Relaxed surfaces of Mn3N (Pmma)

Miller indices refer to the conventional cell with roughly a = 4.1 Å, b = 3.9 Å, c = 12.0 Å. A slab's termination, or an adsorbate's site, needn't be the most stable one. Unless it was free, the lattice is the bulk crystal's, which may come from another functional.

A (001) slab (12 Mn and 4 N atoms, net moment 0.4 μB), relaxed in r2SCAN with the first 5 atoms held:
16
Lattice="3.9059 0 0 0 4.0796 0 0 0 24.4532" pbc="T T F"
Mn 1.953 1.02 11.095
Mn 0 3.06 11.12
Mn 0 1.02 13.123
Mn 1.953 3.06 13.12
N 0 3.06 13.174
N 0 1.02 7.123
Mn 1.953 1.02 7.203
Mn 0 3.06 7.179
Mn 0 1.02 9.179
Mn 1.953 3.06 9.235
N 0 1.02 15.23
Mn 1.953 1.02 15.214
Mn 0 3.06 15.28
N 0 3.06 17.323
Mn 0 1.02 17.39
Mn 1.953 3.06 17.379
